Relaxed point defects in TiNbC2 (R-3m)

Each is one defect in a periodic cell, named by the atoms that it adds and removes. Nearby atoms may have rearranged, and its site needn't be the most stable one. Unless it was free, the lattice is the bulk crystal's, which may come from another functional.

Cu in place of one Ti atom (C30CuNb15Ti14), relaxed in r2SCAN:
60
Lattice="4.6795 -6.3041 -5.0814 3.1197 -7.2046 5.0814 -7.7992 -0.9006 -5.0814" pbc="T T T"
Nb -1.588 -8.092 -7.653
Nb -3.119 -5.431 -7.653
C -1.561 -9.906 -6.326
C -3.122 -7.205 -6.325
C -0.003 -7.205 -6.323
C -4.68 -4.504 -6.327
Ti -1.543 -11.736 -5.075
Ti 1.555 -11.712 -5.079
Ti 0.008 -9.003 -5.101
Ti 3.128 -8.985 -5.077
Ti -1.56 -6.306 -5.083
Ti 1.584 -6.309 -5.066
Ti -3.12 -3.606 -5.102
C -4.69 -2.699 -3.856
C 1.605 -13.479 -3.798
C 0.008 -10.813 -3.847
C 3.126 -10.81 -3.83
C 4.668 -8.153 -3.798
C -1.555 -8.105 -3.84
C 1.562 -8.104 -3.839
C -3.121 -5.402 -3.843
C -0.005 -5.402 -3.825
C 3.074 -5.387 -3.793
C -1.563 -2.7 -3.838
Nb -1.535 -9.922 -2.574
Nb 3.14 -7.198 -2.572
Nb -4.689 -4.482 -2.57
Nb -3.15 -1.803 -2.574
Nb 3.146 -12.608 -2.508
Nb 1.579 -9.912 -2.547
Nb 4.693 -9.932 -2.5
Nb -3.133 -7.211 -2.52
Nb 0.004 -7.202 -2.538
Nb -1.574 -4.495 -2.527
Nb 1.536 -4.48 -2.498
C -3.073 -9.031 -1.281
C 0.007 -9.007 -1.25
C -4.677 -6.252 -1.276
C -1.604 -0.932 -1.274
C 1.564 -11.708 -1.238
C 4.688 -11.717 -1.219
C 3.123 -9.009 -1.233
C -1.56 -6.305 -1.238
C 1.555 -6.302 -1.236
C -3.125 -3.598 -1.246
C -0.01 -3.594 -1.226
Cu -4.453 -7.965 -0.073
Ti 3.124 -10.806 0.027
Ti -1.574 -8.102 -0.011
Ti 1.568 -8.103 0.003
Ti 4.675 -8.103 0
Ti -0.007 -5.401 0.026
Ti 3.123 -5.408 0.002
Ti 1.54 -2.676 0.003
C 0.004 -7.206 1.246
C 3.122 -7.204 1.247
C 4.68 -9.906 1.252
C 1.561 -4.505 1.251
Nb 3.109 -8.98 2.58
Nb 1.584 -6.323 2.58

Cu in place of one Nb atom (C30CuNb14Ti15), relaxed in r2SCAN:
60
Lattice="4.6795 -6.3041 -5.0814 3.1197 -7.2046 5.0814 -7.7992 -0.9006 -5.0814" pbc="T T T"
Nb -1.551 -8.108 -7.62
Nb -3.121 -5.396 -7.621
C -1.554 -9.905 -6.322
C -3.114 -7.202 -6.311
C 0.011 -7.205 -6.33
C -4.677 -4.499 -6.323
Ti -3.122 -8.977 -5.051
Ti 0.029 -9.023 -5.107
Ti -1.574 -6.308 -5.057
Ti 1.564 -6.302 -5.079
Ti -6.223 -3.625 -5.054
Ti -3.128 -3.577 -5.103
Ti -4.648 -6.316 -5.046
C -1.522 -8.12 -3.861
C -3.112 -5.365 -3.858
C 1.562 -13.507 -3.848
C 0.001 -10.803 -3.836
C 3.131 -10.806 -3.828
C 1.567 -8.105 -3.841
C 4.688 -8.107 -3.826
C -0.004 -5.403 -3.84
C 3.116 -5.398 -3.828
C -4.674 -2.702 -3.835
C -1.561 -2.698 -3.844
Nb 1.552 -9.899 -2.561
Cu -3.102 -7.191 -2.588
Nb -3.096 -1.806 -2.559
Nb 3.131 -12.611 -2.547
Nb -1.593 -9.853 -2.541
Nb 4.695 -9.909 -2.517
Nb -0.057 -7.194 -2.55
Nb 3.117 -7.197 -2.532
Nb -4.64 -4.552 -2.533
Nb -1.579 -4.54 -2.539
Nb 1.545 -4.494 -2.518
C 1.56 -11.702 -1.251
C 4.679 -11.704 -1.235
C -3.12 -9.04 -1.218
C -0.007 -8.996 -1.246
C 3.116 -9.002 -1.249
C -4.71 -6.285 -1.215
C -1.523 -6.281 -1.222
C 1.562 -6.303 -1.243
C -3.111 -3.609 -1.239
C 0.009 -3.602 -1.233
C -1.549 -0.897 -1.236
Ti 3.105 -10.799 0.014
Ti 6.217 -10.784 0.031
Ti -4.656 -8.096 -0.021
Ti -1.584 -8.089 -0.032
Ti 1.536 -8.104 -0.024
Ti -3.11 -5.429 -0.027
Ti 0.033 -5.4 0.028
Ti -1.537 -2.705 -0.009
C 4.678 -9.895 1.244
C 0.006 -7.202 1.248
C 3.091 -7.224 1.227
C 1.575 -4.509 1.251
Nb 3.148 -8.964 2.546
Nb 1.625 -6.31 2.557

Cu in place of one C atom (C29CuNb15Ti15), relaxed in r2SCAN:
60
Lattice="4.6795 -6.3041 -5.0814 3.1197 -7.2046 5.0814 -7.7992 -0.9006 -5.0814" pbc="T T T"
Nb -1.448 -8.165 -7.726
Nb -3.12 -5.282 -7.73
C -1.56 -9.911 -6.324
C 0.004 -7.202 -6.326
C -4.682 -4.501 -6.32
Cu -3.122 -7.204 -6.189
Ti -0.011 -9.001 -5.083
Ti 1.583 -6.295 -5.115
Ti -3.121 -3.614 -5.081
Ti -1.394 -6.212 -4.978
C 1.562 -13.509 -3.85
C 0.002 -10.798 -3.854
C -1.559 -8.105 -3.851
C 1.555 -8.112 -3.854
C -4.665 -2.703 -3.855
C 3.119 -10.81 -3.839
C 4.678 -8.103 -3.845
C -3.115 -5.403 -3.849
C 0.021 -5.388 -3.824
C 3.124 -5.405 -3.846
C -1.56 -2.702 -3.838
Nb 3.017 -7.267 -2.65
Nb -3.121 -7.205 -2.588
Nb 3.106 -12.621 -2.536
Nb -1.562 -9.891 -2.512
Nb 1.574 -9.914 -2.524
Nb 4.68 -9.894 -2.536
Nb -0.017 -7.21 -2.506
Nb -4.663 -4.512 -2.516
Nb -1.569 -4.49 -2.519
Nb 1.571 -4.509 -2.532
Nb -3.101 -1.794 -2.539
C -3.123 -9.002 -1.251
C -4.676 -6.306 -1.251
C 1.567 -11.71 -1.241
C 4.685 -11.712 -1.247
C -0.002 -9.005 -1.238
C 3.119 -9.008 -1.236
C -1.564 -6.305 -1.241
C 1.555 -6.302 -1.236
C -3.118 -3.603 -1.24
C -0.007 -3.598 -1.241
C -1.561 -0.9 -1.246
Ti 3.112 -10.802 -0.009
Ti 6.241 -10.828 -0.028
Ti -4.675 -8.102 0
Ti -1.551 -8.088 -0.012
Ti 1.573 -8.093 -0.007
Ti -3.099 -5.41 -0.02
Ti -0.028 -5.407 0.002
Ti -1.555 -2.718 -0.023
Ti 1.537 -2.692 -0.025
Ti 4.683 -8.296 0.1
Ti 2.947 -5.306 0.095
C -0.001 -7.206 1.241
C 3.118 -7.206 1.235
C 4.677 -9.935 1.254
C 1.529 -4.491 1.252
Nb 1.552 -6.316 2.543
Nb 3.097 -8.999 2.552
